Relaxed structures from a DFT study of one triplet O2 molecule in amorphous Si4O5N2

They can include metastable forms, forms that only their symmetry keeps from distorting, and reference structures, such as a clean host or a free molecule. Many lattices were held, and may come from another functional. Learned potentials proposed many of the starting structures, and made any amorphous part.

A cell of the film with one added O2 (20 N, 52 O and 40 Si atoms, net moment 2 μB), relaxed in r2SCAN+rVV10:
112
Lattice="11.6007 0.2662 -0.1371 0.2662 11.3805 0.1104 -0.1371 0.1104 11.2703" pbc="T T T"
O 8.343 3.078 0.31
N 5.749 4.037 0.457
O 10.583 6.416 0.517
Si 4.744 7.856 0.471
Si 4.127 3.389 0.607
O 5.856 6.692 0.606
O 3.051 4.593 0.671
Si 2.24 5.987 0.845
O 3.301 7.204 0.797
O 10.11 9.195 1.016
Si 4.365 10.639 1.11
Si 7.145 3.5 1.331
O 4.808 9.129 1.458
N 0.143 0.66 1.578
O 5.226 0.179 1.653
O 2.944 11.094 1.725
N 9.032 11.582 1.653
O 4.066 2.56 1.992
Si 11.1 5.984 1.971
Si 10.223 0.919 2.193
O 10.738 4.402 2.194
Si 9.411 10.024 2.227
N 6.679 2.216 2.324
N 1.233 5.935 2.291
O 8.028 4.457 2.356
Si 1.49 0.111 2.59
Si 5.163 1.509 2.566
Si 7.892 1.133 2.802
N 9.394 2.132 3.015
Si 9.414 3.854 2.994
O 10.171 6.836 2.976
O 10.657 10.776 3.217
N 8.707 9.098 3.447
O 1.834 1.271 3.642
O 1.466 10.129 3.586
O 2.158 3.856 3.789
Si 1.765 5.419 3.878
O 4.62 1.103 4.017
O 6.243 8.665 4.017
N 7.519 11.503 4.007
Si 9.703 7.885 4.094
Si 7.335 9.92 4.311
Si 11.734 10.124 4.328
O 9.652 4.419 4.497
O 3.044 6.23 4.488
Si 1.884 2.522 4.672
N 11.223 8.555 4.745
O 5.609 4.204 4.801
O 6.739 3.821 5.078
N 0.462 5.582 5.05
Si 11.068 4.468 5.28
O 8.925 7.157 5.3
N 0.375 2.726 5.429
O 11.629 11.197 5.514
Si 4.245 1.017 5.555
Si 5.871 8.45 5.601
O 4.293 8.213 5.751
N 3.112 2.289 5.883
Si 3.312 6.959 5.933
Si 0.357 7.084 5.94
N 6.75 9.854 6.011
O 3.625 11.07 6.056
O 6.592 7.228 6.434
O 1.858 7.558 6.355
O 5.556 0.975 6.518
Si 8.179 7.19 6.754
N 10.747 4.305 6.963
O 3.947 5.964 7.044
Si 0.059 2.6 7.138
Si 11.662 11.249 7.126
N 11.029 7.17 7.235
Si 6.728 11.089 7.161
O 11.057 1.407 7.45
Si 2.913 2.529 7.576
O 8.742 8.467 7.619
Si 3.106 10.944 7.594
N 8.624 5.842 7.685
O 10.75 10.059 7.706
O 1.55 10.59 7.704
O 8.224 11.566 7.676
Si 10.329 5.666 7.836
O 6.24 4.63 7.862
O 1.397 2.953 7.97
Si 4.685 5.025 8.141
Si 10.314 8.541 8.07
O 3.889 3.639 8.17
O 3.908 9.74 8.286
N 3.145 1.026 8.368
Si 7.651 4.852 8.648
N 6.324 10.649 8.853
O 8.526 3.519 9.006
Si 7.89 11.236 9.264
O 10.76 5.577 9.389
Si 4.894 10.018 9.547
O 4.665 5.678 9.644
N 10.662 8.309 9.759
O 7.749 1.227 9.984
O 8.822 10.166 10.03
Si 2.954 1.065 10.082
O 7.265 5.577 10.071
Si 8.733 2.475 10.244
O 4.964 8.57 10.272
Si 11.175 6.784 10.382
O 1.353 1.042 10.476
O 10.299 2.013 10.475
O 11.321 10.867 10.621
O 3.569 2.442 10.707
Si 10.209 9.681 10.703
N 4.086 11.041 10.704
Si 5.821 5.586 10.808
O 1.157 6.375 10.829
Si -0.101 0.727 11.093

A cell of the film with one added O2 (20 N, 52 O and 40 Si atoms, net moment 2 μB), relaxed in r2SCAN+rVV10:
112
Lattice="11.6007 0.2662 -0.1371 0.2662 11.3805 0.1104 -0.1371 0.1104 11.2703" pbc="T T T"
O 8.356 3.061 0.319
N 5.763 4.022 0.469
O 10.597 6.394 0.527
Si 4.759 7.839 0.483
Si 4.141 3.373 0.617
O 5.876 6.679 0.614
O 3.063 4.575 0.679
O 3.319 7.184 0.816
Si 2.255 5.97 0.858
O 10.122 9.174 1.027
Si 4.378 10.622 1.12
Si 7.16 3.483 1.341
O 4.824 9.113 1.468
N 0.158 0.643 1.59
O 5.238 0.163 1.663
O 2.957 11.075 1.736
N 9.046 11.562 1.664
O 4.081 2.545 2.002
Si 11.114 5.964 1.982
Si 10.237 0.9 2.204
O 10.754 4.383 2.208
Si 9.424 10.005 2.238
N 6.694 2.199 2.332
N 1.246 5.917 2.302
O 8.044 4.437 2.367
Si 1.505 0.096 2.602
Si 5.178 1.493 2.576
Si 7.904 1.113 2.811
N 9.407 2.112 3.028
Si 9.428 3.834 3.006
O 10.185 6.818 2.986
O 10.672 10.756 3.225
N 8.72 9.08 3.459
O 1.481 10.115 3.601
O 1.852 1.257 3.653
O 2.176 3.842 3.801
Si 1.779 5.405 3.889
O 4.635 1.094 4.028
O 6.257 8.642 4.029
N 7.525 11.482 4.012
Si 9.718 7.866 4.105
Si 7.347 9.9 4.32
Si 11.748 10.107 4.339
O 9.664 4.399 4.51
O 3.054 6.221 4.497
Si 1.902 2.507 4.683
O 5.619 4.371 4.684
N 11.238 8.537 4.756
O 6.658 3.85 5.074
N 0.476 5.566 5.061
Si 11.082 4.451 5.29
O 8.942 7.139 5.311
N 0.392 2.71 5.44
O 11.634 11.181 5.524
Si 4.262 1.003 5.566
Si 5.886 8.43 5.613
O 4.308 8.196 5.767
N 3.131 2.277 5.894
Si 3.327 6.943 5.944
Si 0.372 7.066 5.951
N 6.766 9.834 6.021
O 3.641 11.057 6.063
O 6.607 7.208 6.446
O 1.872 7.54 6.37
O 5.573 0.956 6.529
Si 8.195 7.173 6.765
N 10.763 4.289 6.974
Si 0.075 2.584 7.149
O 3.962 5.944 7.053
Si 11.675 11.233 7.136
N 11.044 7.154 7.247
Si 6.743 11.069 7.172
O 11.073 1.391 7.461
Si 2.93 2.514 7.587
O 8.758 8.451 7.63
Si 3.121 10.929 7.601
N 8.641 5.825 7.698
O 10.767 10.043 7.72
O 1.565 10.574 7.707
O 8.24 11.544 7.687
Si 10.346 5.649 7.847
O 6.257 4.614 7.872
O 1.413 2.938 7.981
Si 10.33 8.524 8.081
O 3.907 3.622 8.184
Si 4.701 5.009 8.151
O 3.922 9.725 8.294
N 3.159 1.01 8.378
Si 7.668 4.834 8.659
N 6.338 10.63 8.864
O 8.542 3.5 9.016
Si 7.904 11.217 9.275
O 10.78 5.559 9.4
Si 4.906 10 9.556
O 4.682 5.664 9.654
N 10.676 8.291 9.771
O 7.764 1.208 9.993
O 8.836 10.148 10.042
Si 2.968 1.048 10.092
O 7.281 5.558 10.082
Si 8.747 2.457 10.254
O 4.971 8.552 10.281
Si 11.191 6.766 10.394
O 1.366 1.024 10.486
O 10.313 1.994 10.486
O 11.335 10.849 10.634
O 3.583 2.425 10.717
Si 10.223 9.662 10.715
N 4.099 11.024 10.714
Si 5.838 5.571 10.819
O 1.173 6.363 10.842
Si -0.086 0.709 11.105

A cell of the film with one added O2 (20 N, 52 O and 40 Si atoms, net moment 2 μB), relaxed in r2SCAN+rVV10:
112
Lattice="11.6007 0.2662 -0.1371 0.2662 11.3805 0.1104 -0.1371 0.1104 11.2703" pbc="T T T"
O 8.269 2.958 0.27
N 5.722 4.026 0.507
O 10.592 6.387 0.532
Si 4.753 7.859 0.492
O 5.847 6.681 0.632
Si 4.095 3.388 0.673
O 3.066 4.622 0.768
O 3.293 7.234 0.809
Si 2.245 6.006 0.889
O 10.126 9.161 1.048
Si 4.382 10.633 1.139
Si 7.139 3.46 1.33
O 4.834 9.126 1.485
N 0.155 0.613 1.61
O 5.239 0.176 1.686
N 9.038 11.549 1.678
O 2.959 11.072 1.759
O 4.067 2.541 2.045
Si 11.103 5.968 1.992
Si 10.232 0.881 2.219
O 10.765 4.38 2.216
O 8.065 4.423 2.306
N 1.228 5.947 2.327
Si 9.416 9.992 2.253
N 6.685 2.208 2.372
Si 1.5 0.076 2.623
Si 5.172 1.495 2.612
Si 7.897 1.108 2.821
N 9.404 2.105 3.024
Si 9.429 3.825 2.992
O 10.157 6.807 2.992
O 10.659 10.748 3.252
N 8.704 9.071 3.469
O 1.473 10.088 3.609
O 1.836 1.237 3.679
O 2.138 3.83 3.802
Si 1.756 5.397 3.902
O 6.247 8.626 4.027
N 7.516 11.476 4.02
O 4.62 1.081 4.056
Si 9.695 7.854 4.116
Si 7.327 9.893 4.323
Si 11.742 10.089 4.355
O 9.638 4.39 4.501
O 3.04 6.197 4.517
Si 1.876 2.499 4.696
N 11.214 8.523 4.765
N 0.452 5.553 5.073
Si 11.051 4.441 5.293
O 8.921 7.124 5.322
N 0.363 2.699 5.447
O 11.663 11.155 5.547
Si 4.245 1.012 5.593
Si 5.862 8.425 5.61
O 4.281 8.204 5.751
N 3.109 2.288 5.911
Si 3.304 6.952 5.948
Si 0.349 7.054 5.959
N 6.722 9.834 6.014
O 3.619 11.072 6.098
O 1.847 7.545 6.367
O 5.564 0.963 6.547
O 6.588 7.217 6.459
Si 8.176 7.173 6.777
N 10.723 4.277 6.975
O 3.953 5.982 7.07
Si 0.036 2.572 7.154
Si 6.731 11.063 7.166
Si 11.673 11.223 7.16
N 11.031 7.136 7.257
O 11.035 1.379 7.466
Si 2.895 2.532 7.605
O 8.759 8.449 7.63
Si 3.116 10.952 7.641
O 8.266 11.46 7.621
N 8.618 5.833 7.723
O 10.77 10.026 7.736
O 1.561 10.596 7.765
O 6.232 4.637 7.871
Si 10.323 5.637 7.858
O 1.369 2.921 7.995
Si 10.33 8.509 8.095
O 3.836 3.677 8.189
Si 4.678 5.035 8.163
O 3.94 9.755 8.32
N 3.159 1.04 8.409
Si 7.643 4.833 8.673
N 6.367 10.652 8.873
O 8.545 3.509 9.018
Si 7.999 11.12 9.218
O 5.868 2.286 9.308
O 10.774 5.544 9.407
Si 4.933 10.029 9.576
O 4.662 5.672 9.673
N 10.711 8.279 9.781
O 8.184 1.055 9.894
O 8.768 9.956 10.031
Si 2.937 1.058 10.123
O 7.252 5.526 10.11
Si 8.845 2.464 10.236
O 4.994 8.579 10.299
O 5.809 1.689 10.377
Si 11.196 6.748 10.401
O 1.347 0.934 10.486
O 10.428 2.156 10.557
O 11.195 10.911 10.624
Si 10.193 9.63 10.727
N 4.111 11.05 10.734
O 3.417 2.474 10.785
Si 5.807 5.565 10.845
O 1.173 6.339 10.856
Si -0.104 0.721 11.129

A cell of the film with one added O2 (20 N, 52 O and 40 Si atoms, net moment 2 μB), relaxed in r2SCAN+rVV10:
112
Lattice="11.6007 0.2662 -0.1371 0.2662 11.3805 0.1104 -0.1371 0.1104 11.2703" pbc="T T T"
O 6.869 11.425 0.146
O 8.295 2.97 0.23
N 5.746 4.041 0.419
O 10.581 6.388 0.504
Si 4.752 7.871 0.46
Si 4.118 3.419 0.593
O 3.067 4.637 0.648
O 5.848 6.696 0.611
Si 2.241 6.014 0.836
O 3.291 7.242 0.77
O 10.109 9.172 1.01
Si 4.271 10.605 1.167
Si 7.139 3.462 1.264
O 4.824 9.123 1.469
N 0.133 0.672 1.629
N 9.037 11.565 1.641
O 2.777 10.93 1.676
O 4.942 0.148 1.951
O 4.049 2.631 1.995
Si 11.095 5.965 1.961
Si 10.206 0.905 2.211
O 10.737 4.381 2.189
Si 9.402 10.002 2.214
N 6.653 2.181 2.256
O 8.034 4.416 2.281
N 1.229 5.928 2.282
Si 1.464 0.086 2.635
Si 5.113 1.588 2.629
Si 7.861 1.108 2.771
N 9.356 2.112 3.015
Si 9.4 3.831 2.971
O 10.16 6.817 2.964
O 10.635 10.751 3.211
N 8.685 9.077 3.426
O 1.914 1.247 3.659
O 1.437 10.143 3.686
O 2.137 3.833 3.788
Si 1.752 5.399 3.867
N 7.464 11.467 3.946
O 6.233 8.599 4.002
Si 9.68 7.865 4.08
O 4.712 1.436 4.153
Si 7.292 9.888 4.272
Si 11.675 10.119 4.363
O 9.629 4.397 4.476
O 3.034 6.205 4.477
Si 1.889 2.509 4.696
N 11.193 8.536 4.747
N 0.442 5.562 5.034
Si 11.046 4.447 5.263
O 8.898 7.141 5.283
N 0.365 2.704 5.436
O 11.487 11.204 5.528
Si 4.293 1.133 5.639
Si 5.84 8.435 5.588
O 4.263 8.201 5.741
Si 3.297 6.937 5.919
Si 0.341 7.063 5.926
N 3.08 2.334 5.955
N 6.675 9.864 5.961
O 3.722 11.135 6.07
O 1.843 7.53 6.342
O 6.58 7.252 6.459
O 5.615 1.041 6.577
Si 8.174 7.214 6.746
N 10.718 4.303 6.945
O 3.954 5.944 7.02
Si 6.725 11.079 7.123
Si 11.653 11.263 7.13
Si 0.041 2.606 7.151
N 11.029 7.161 7.229
O 11.053 1.413 7.482
O 8.281 11.418 7.538
Si 2.875 2.565 7.64
O 8.77 8.497 7.582
O 1.578 10.63 7.586
Si 3.137 10.984 7.586
N 8.618 5.878 7.686
Si 10.319 5.665 7.826
O 10.808 10.055 7.766
O 6.245 4.619 7.872
O 1.354 2.98 8.017
Si 4.689 5.035 8.143
Si 10.335 8.536 8.071
O 3.866 3.667 8.231
O 3.923 9.789 8.313
N 3.135 1.049 8.4
Si 7.658 4.884 8.649
N 6.363 10.686 8.83
O 8.601 3.6 8.996
Si 8.006 11.163 9.145
O 10.768 5.569 9.374
O 4.68 5.729 9.627
Si 4.933 10.058 9.563
O 8.17 1.172 9.698
N 10.69 8.3 9.759
O 8.801 10.051 9.999
Si 2.953 1.059 10.114
O 7.272 5.596 10.076
Si 8.869 2.513 10.177
O 5.009 8.601 10.275
Si 11.179 6.77 10.374
O 1.365 1.005 10.511
O 10.434 2.164 10.533
O 11.242 10.927 10.642
O 3.526 2.458 10.724
Si 10.207 9.668 10.699
Si 5.823 5.605 10.8
O 1.158 6.377 10.82
N 4.092 11.047 10.751
O 6.026 1.263 11.028
Si -0.088 0.754 11.14

A cell of the film with one added O2 (20 N, 52 O and 40 Si atoms, net moment 2 μB), relaxed in r2SCAN+rVV10:
112
Lattice="11.6342 0.0814 0.1284 0.0726 10.8882 0.2181 0.1301 0.2292 11.4062" pbc="T T T"
O 5.099 1.814 0.312
N 9.278 4.701 0.328
Si 1.467 6.447 0.347
N 11.399 3.085 0.434
O 6.719 4.895 0.543
O 7.711 2.45 0.592
N 0.692 7.983 0.634
Si 6.626 1.251 0.707
O 2.677 3.122 0.661
N 9.665 7.399 0.665
Si 9.15 8.901 1.345
O 4.364 5.254 1.352
Si 9.526 5.867 1.531
O 2.915 2.861 1.831
N 1.885 5.881 1.936
O 6.961 0.543 2.132
Si 10.91 3.35 2.107
Si 0.236 8.681 2.139
O 10.424 9.524 2.142
O 7.843 8.637 2.248
N 10.908 5.094 2.327
Si 3.506 6.149 2.37
O 4.073 7.727 2.362
O 1.295 9.882 2.477
O 8.296 6.045 2.566
O 9.428 2.994 2.763
O 0.313 2.346 2.853
Si 0.537 5.822 3.023
Si 7.802 7.404 3.301
O 5.445 2.123 3.436
O 3.14 0.438 3.479
N 11.582 7.493 3.461
Si 6.737 1.063 3.668
O 6.312 7.278 3.841
Si 4.709 7.498 3.896
Si 1.843 10.469 3.876
O 3.904 6.038 3.956
Si 4.418 1.123 4.237
O 8.091 1.599 4.392
Si 9.028 2.976 4.357
O 0.872 5.037 4.414
O 8.923 7.752 4.395
Si 0.292 2.037 4.477
N 0.521 0.332 4.699
Si 10.465 7.534 4.805
O 1.85 9.153 4.848
O 4.403 8.732 4.875
N 5.798 10.943 4.865
O 7.966 4.076 4.965
O 1.625 2.738 5.083
N 10.6 3.154 5.188
O 3.929 1.758 5.616
O 10.789 8.921 5.572
Si 11.41 4.696 5.723
O 10.558 6.119 5.673
Si 0.539 9.625 5.72
O 3.712 4.328 5.841
Si 5.263 9.694 5.866
Si 2.927 2.93 5.999
O 5.156 6.637 6.141
O 7.68 6.395 6.189
Si 7.622 4.786 6.396
O 6.496 8.854 6.523
Si 4.625 5.247 6.788
Si 6.505 7.274 6.834
O 0.477 4.332 7.077
O 4.26 10.234 7.072
O 0.914 9.072 7.185
N 6.119 4.456 7.301
O 8.916 4.462 7.289
O 2.528 2.776 7.547
O 3.682 5.823 7.975
O 9.639 2.287 8.336
Si 1.353 3.602 8.289
O 6.531 7.018 8.435
O 11.319 11.008 8.434
Si 3.785 10.116 8.629
Si 9.172 3.783 8.706
Si 0.581 9.604 8.66
Si 10.08 0.899 9.008
O 5.598 2.44 9.023
Si 6.109 3.983 9
O 8.82 10.904 9.14
O 0.677 2.485 9.238
N 2.121 9.978 9.241
N 4.584 8.759 9.28
O 10.462 4.458 9.422
O 2.055 4.567 9.403
Si 3.394 5.488 9.532
N 3.928 0.507 9.626
N 7.74 4.021 9.636
Si 6.096 8.038 9.618
O 11.293 8.677 9.727
O 7.39 8.947 9.796
N 4.95 4.867 10.037
Si 5.268 1.357 10.186
Si 7.934 10.341 10.351
O 10.623 1.106 10.537
N 2.923 6.784 10.646
N 6.681 0.49 10.695
Si 0.335 1.893 10.718
Si 2.66 10.713 10.714
Si 3.979 8.174 10.802
N 0.214 6.062 10.886
Si 10.921 4.712 10.956
N 5.523 7.396 11.112
Si 11.205 7.77 11.09
O 1.534 0.858 11.189
Si 7.965 4.155 11.347
Si 5.449 5.721 11.479
O 3.301 9.453 11.596
O 8.937 10.147 11.588

A cell of the film with one added O2 (20 N, 52 O and 40 Si atoms, net moment 2 μB), relaxed in r2SCAN+rVV10:
112
Lattice="11.6342 0.0814 0.1284 0.0726 10.8882 0.2181 0.1301 0.2292 11.4062" pbc="T T T"
O 5.068 1.826 0.302
N 9.283 4.7 0.324
Si 1.464 6.432 0.349
N 11.435 3.099 0.431
O 6.724 4.928 0.531
O 7.681 2.477 0.607
Si 6.6 1.275 0.709
N 9.668 7.404 0.672
N 0.702 7.967 0.656
O 4.342 5.192 1.329
Si 9.153 8.902 1.361
Si 9.531 5.866 1.528
N 1.883 5.842 1.93
O 6.939 0.554 2.126
Si 10.938 3.352 2.105
Si 0.246 8.675 2.153
O 10.435 9.518 2.152
N 10.909 5.095 2.326
O 4.076 7.683 2.326
O 7.85 8.635 2.268
Si 3.507 6.104 2.355
O 1.304 9.878 2.487
O 8.301 6.036 2.563
O 9.459 2.974 2.757
O 0.356 2.369 2.857
Si 0.542 5.813 3.025
Si 7.807 7.39 3.306
O 5.443 2.139 3.448
O 3.134 0.467 3.474
N 11.598 7.484 3.47
Si 6.731 1.07 3.665
O 6.313 7.253 3.83
O 3.909 6.017 3.941
Si 4.71 7.479 3.865
Si 1.847 10.482 3.881
Si 4.416 1.133 4.242
Si 9.038 2.969 4.348
O 8.094 1.596 4.38
O 0.875 5.031 4.417
O 8.929 7.731 4.402
Si 0.3 2.045 4.478
N 0.518 0.341 4.697
Si 10.474 7.531 4.806
O 4.41 8.726 4.83
O 1.865 9.176 4.868
N 5.793 10.945 4.857
O 7.97 4.068 4.953
O 1.624 2.738 5.11
N 10.604 3.155 5.187
O 10.793 8.936 5.54
O 3.93 1.752 5.631
Si 11.416 4.695 5.729
O 10.569 6.122 5.686
Si 0.537 9.635 5.721
O 3.714 4.326 5.829
Si 5.26 9.682 5.84
Si 2.934 2.93 6.011
O 5.135 6.644 6.145
O 7.656 6.379 6.172
Si 7.613 4.772 6.384
O 6.495 8.847 6.496
Si 4.616 5.246 6.784
Si 6.493 7.27 6.825
O 0.481 4.335 7.084
O 4.256 10.211 7.052
O 0.88 9.067 7.191
O 8.906 4.445 7.281
N 6.111 4.456 7.293
O 2.548 2.793 7.562
O 9.344 7.963 7.871
O 3.66 5.808 7.968
O 9.609 2.272 8.343
Si 1.357 3.603 8.294
O 6.522 7.029 8.428
O 11.321 11.027 8.432
O 9.477 7.017 8.635
Si 3.79 10.113 8.613
Si 9.163 3.775 8.705
Si 0.584 9.627 8.664
Si 10.078 0.897 9.021
O 5.6 2.444 9.011
Si 6.106 3.987 8.992
O 0.675 2.476 9.224
N 2.129 9.998 9.223
O 8.834 10.878 9.162
N 4.571 8.751 9.273
O 10.463 4.428 9.423
O 2.051 4.557 9.426
Si 3.388 5.485 9.53
N 3.943 0.505 9.607
N 7.735 4.029 9.634
Si 6.082 8.036 9.621
O 11.322 8.732 9.776
O 7.362 8.958 9.826
N 4.947 4.867 10.025
Si 5.267 1.367 10.177
Si 7.927 10.347 10.373
O 10.631 1.114 10.546
N 2.913 6.78 10.643
N 6.683 0.517 10.697
Si 0.349 1.901 10.714
Si 2.672 10.726 10.698
Si 3.965 8.173 10.799
Si 10.924 4.713 10.95
N 0.206 6.07 10.876
N 5.503 7.391 11.112
Si 11.212 7.781 11.104
O 1.56 0.88 11.181
Si 7.96 4.171 11.344
Si 5.438 5.713 11.472
O 3.294 9.461 11.585
O 8.925 10.156 11.615

A cell of the film with one added O2 (20 N, 52 O and 40 Si atoms, net moment 2 μB), relaxed in r2SCAN+rVV10:
112
Lattice="11.6342 0.0814 0.1284 0.0726 10.8882 0.2181 0.1301 0.2292 11.4062" pbc="T T T"
O 5.036 1.793 0.302
N 9.288 4.691 0.332
Si 1.462 6.453 0.344
N 11.445 3.109 0.431
O 6.737 4.967 0.528
O 7.64 2.501 0.634
N 0.689 7.988 0.639
Si 6.581 1.277 0.694
N 9.658 7.404 0.664
O 4.343 5.203 1.32
Si 9.137 8.899 1.36
Si 9.534 5.866 1.529
N 1.881 5.863 1.925
O 6.919 0.528 2.096
Si 10.944 3.36 2.103
Si 0.231 8.682 2.144
O 10.416 9.517 2.154
N 10.915 5.102 2.325
Si 3.506 6.108 2.348
O 4.085 7.681 2.325
O 7.836 8.622 2.267
O 1.286 9.89 2.472
O 8.311 6.031 2.573
O 9.463 2.985 2.749
O 0.357 2.371 2.855
Si 0.543 5.823 3.025
Si 7.806 7.383 3.31
O 5.435 2.128 3.425
O 3.117 0.471 3.466
N 11.591 7.493 3.468
Si 6.719 1.054 3.632
O 6.314 7.235 3.835
O 3.905 6.008 3.934
Si 4.712 7.466 3.864
Si 1.833 10.483 3.869
Si 4.407 1.128 4.226
O 8.09 1.587 4.327
Si 9.032 2.965 4.335
O 0.876 5.034 4.414
O 8.926 7.74 4.403
Si 0.299 2.044 4.476
N 0.509 0.338 4.692
Si 10.469 7.531 4.81
O 4.396 8.71 4.823
O 1.852 9.17 4.846
N 5.777 10.929 4.825
O 7.964 4.054 4.96
O 1.626 2.734 5.106
N 10.6 3.151 5.182
O 3.939 1.753 5.62
O 10.79 8.923 5.569
Si 11.414 4.693 5.724
O 10.562 6.117 5.68
Si 0.538 9.632 5.717
O 3.718 4.323 5.834
Si 5.246 9.671 5.824
Si 2.937 2.926 6.008
O 5.151 6.638 6.138
O 7.682 6.38 6.185
Si 7.62 4.771 6.39
O 6.489 8.841 6.478
Si 4.62 5.25 6.783
Si 6.507 7.268 6.822
O 7.272 1.602 6.992
O 4.223 10.188 7.027
O 0.483 4.335 7.079
O 0.909 9.074 7.182
O 8.906 4.421 7.285
N 6.116 4.47 7.3
O 6.689 0.593 7.358
O 2.545 2.786 7.558
O 3.664 5.823 7.962
Si 1.363 3.611 8.291
O 9.65 2.281 8.409
O 6.549 7.04 8.428
O 11.359 11.033 8.438
Si 3.782 10.098 8.597
Si 9.168 3.783 8.721
Si 0.588 9.609 8.659
O 5.53 2.504 9.037
Si 6.102 4.018 9.002
Si 10.13 0.895 9.053
O 0.675 2.497 9.233
N 2.128 9.973 9.239
O 8.903 10.86 9.184
N 4.574 8.745 9.258
O 10.457 4.482 9.418
O 2.062 4.569 9.417
Si 3.392 5.508 9.527
N 3.948 0.494 9.578
N 7.732 4.028 9.643
Si 6.092 8.051 9.613
O 11.292 8.692 9.729
O 7.365 8.987 9.799
N 4.955 4.912 10.026
Si 5.251 1.377 10.16
Si 7.938 10.365 10.362
N 6.7 0.563 10.649
O 10.689 1.084 10.579
N 2.916 6.799 10.642
Si 0.383 1.912 10.727
Si 2.688 10.727 10.694
Si 3.974 8.187 10.794
Si 10.929 4.721 10.95
N 0.209 6.076 10.879
N 5.517 7.423 11.116
Si 11.201 7.782 11.091
O 1.61 0.909 11.184
Si 7.954 4.182 11.354
Si 5.446 5.747 11.473
O 3.317 9.474 11.59
O 8.896 10.166 11.632

A cell of the film with one added O2 (20 N, 52 O and 40 Si atoms, net moment 2 μB), relaxed in r2SCAN+rVV10:
112
Lattice="11.6342 0.0814 0.1284 0.0726 10.8882 0.2181 0.1301 0.2292 11.4062" pbc="T T T"
O 5.073 1.817 0.257
N 9.303 4.693 0.315
Si 1.476 6.444 0.333
N 11.471 3.113 0.42
O 6.741 4.93 0.53
O 7.686 2.477 0.603
N 0.704 7.979 0.637
Si 6.603 1.273 0.667
N 9.673 7.405 0.666
O 4.35 5.178 1.313
Si 9.152 8.891 1.385
Si 9.549 5.86 1.519
N 1.897 5.855 1.915
O 6.909 0.532 2.078
Si 10.969 3.36 2.09
Si 0.251 8.669 2.146
O 10.434 9.503 2.175
N 10.933 5.101 2.314
Si 3.523 6.094 2.34
O 4.113 7.664 2.315
O 7.849 8.606 2.285
O 1.306 9.877 2.466
O 8.323 6.014 2.56
O 9.484 2.989 2.725
O 0.376 2.366 2.844
Si 0.562 5.815 3.017
Si 7.82 7.358 3.314
O 5.418 2.13 3.409
O 3.121 0.465 3.455
N 11.616 7.483 3.471
Si 6.71 1.067 3.608
O 6.329 7.206 3.839
O 3.912 5.999 3.929
Si 4.728 7.452 3.859
Si 1.841 10.476 3.863
Si 4.407 1.122 4.218
O 8.074 1.629 4.283
Si 9.041 2.982 4.306
O 0.892 5.02 4.404
O 8.946 7.71 4.401
Si 0.307 2.037 4.465
N 0.513 0.331 4.681
Si 10.49 7.518 4.809
O 4.416 8.703 4.813
O 1.865 9.168 4.847
N 5.786 10.93 4.809
O 7.987 4.081 4.935
O 1.629 2.725 5.108
N 10.608 3.147 5.164
O 3.938 1.736 5.614
O 10.8 8.914 5.564
Si 11.431 4.68 5.715
O 10.586 6.107 5.682
Si 0.545 9.628 5.713
O 3.734 4.31 5.824
Si 5.265 9.669 5.811
Si 2.946 2.917 6.002
O 5.168 6.63 6.133
O 7.706 6.379 6.196
Si 7.641 4.768 6.38
O 8.16 0.244 6.539
O 6.504 8.836 6.471
Si 4.638 5.237 6.771
Si 6.521 7.263 6.819
O 7.226 0.878 7.014
O 4.262 10.189 7.028
O 0.496 4.32 7.071
O 0.916 9.075 7.179
O 8.924 4.388 7.27
N 6.136 4.458 7.281
O 2.562 2.781 7.554
O 3.682 5.806 7.953
Si 1.375 3.6 8.283
O 9.625 2.245 8.426
O 6.564 7.032 8.424
O 11.384 11.038 8.447
Si 3.809 10.089 8.593
Si 9.177 3.762 8.713
Si 0.608 9.608 8.659
O 5.591 2.462 8.979
Si 6.121 3.994 8.979
Si 10.151 0.877 9.076
O 0.688 2.484 9.224
N 2.153 9.961 9.233
O 8.957 10.8 9.239
N 4.602 8.739 9.261
O 10.472 4.458 9.404
O 2.069 4.561 9.409
Si 3.406 5.49 9.516
N 3.968 0.49 9.568
N 7.745 4.03 9.631
Si 6.114 8.031 9.619
O 11.31 8.694 9.73
O 7.396 8.949 9.836
N 4.965 4.875 10.013
Si 5.283 1.367 10.129
Si 7.959 10.335 10.393
N 6.712 0.538 10.638
O 10.717 1.076 10.596
N 2.93 6.785 10.631
Si 0.411 1.908 10.726
Si 2.713 10.719 10.688
Si 3.991 8.171 10.789
Si 10.943 4.717 10.934
N 0.219 6.075 10.866
N 5.527 7.388 11.109
Si 11.214 7.782 11.089
O 1.641 0.907 11.179
Si 7.974 4.171 11.341
Si 5.455 5.711 11.464
O 3.337 9.462 11.583
O 8.895 10.178 11.684
